Relaxed point defects in CsPS3 (Immm)

Each is one defect in a periodic cell, named by the atoms that it adds and removes. Nearby atoms may have rearranged, and its site needn't be the most stable one. Unless it was free, the lattice is the bulk crystal's, which may come from another functional.

Cs in place of one S atom (Cs11P10S29, charge +2, atomic moments summing to 0.5 μB), relaxed in r2SCAN:
50
Lattice="9.0856 7.2525 0 0 -7.2525 -9.5913 -4.5428 10.8787 -4.7956" pbc="T T T"
P 3.852 10.876 -12.791
S 4.682 9.177 -12.354
S -0.082 1.651 -12.156
S 0.022 5.663 -12.07
S 4.55 5.257 -11.996
S 0.14 9.051 -12.022
P -0.044 0.027 -11.036
P 0.064 7.349 -11.04
Cs 2.353 -3.164 -9.553
S 7.039 -0.019 -9.613
S -1.607 0.085 -9.576
S 1.499 0.234 -9.57
Cs 2.184 3.715 -9.633
Cs 6.802 3.763 -9.588
S -1.513 7.322 -9.585
S 1.602 7.296 -9.555
Cs -2.161 3.675 -9.542
Cs 2.045 10.892 -9.4
P -0.051 0.093 -8.083
P 0.032 7.223 -8.096
S 0.095 -5.531 -7.571
S 4.472 9.127 -7.391
S 4.496 1.908 -7.308
S 4.483 5.293 -7.288
S 0.041 5.5 -7.158
S 4.535 12.5 -7.25
S 0.016 -1.64 -7.146
S -0.108 1.74 -7.016
S 0.02 8.879 -7.019
S -4.433 9.181 -6.898
P 4.508 3.594 -6.3
P 4.507 10.767 -6.307
Cs 6.565 7.147 -5.005
Cs 2.341 0.039 -4.855
S 2.984 3.614 -4.773
S 6.094 3.569 -4.837
Cs -2.249 6.813 -4.803
Cs 2.377 7.176 -4.752
S 2.962 10.737 -4.812
S 6.066 10.655 -4.832
Cs -1.7 10.912 -4.793
Cs 2.375 14.351 -4.811
P 4.57 3.655 -3.342
P 4.528 10.771 -3.333
S 4.663 5.358 -2.363
S 0.041 5.537 -2.357
S 4.531 1.984 -2.281
S 4.529 9.129 -2.255
S 0.132 1.727 -2.012
P 8.404 7.262 -1.623
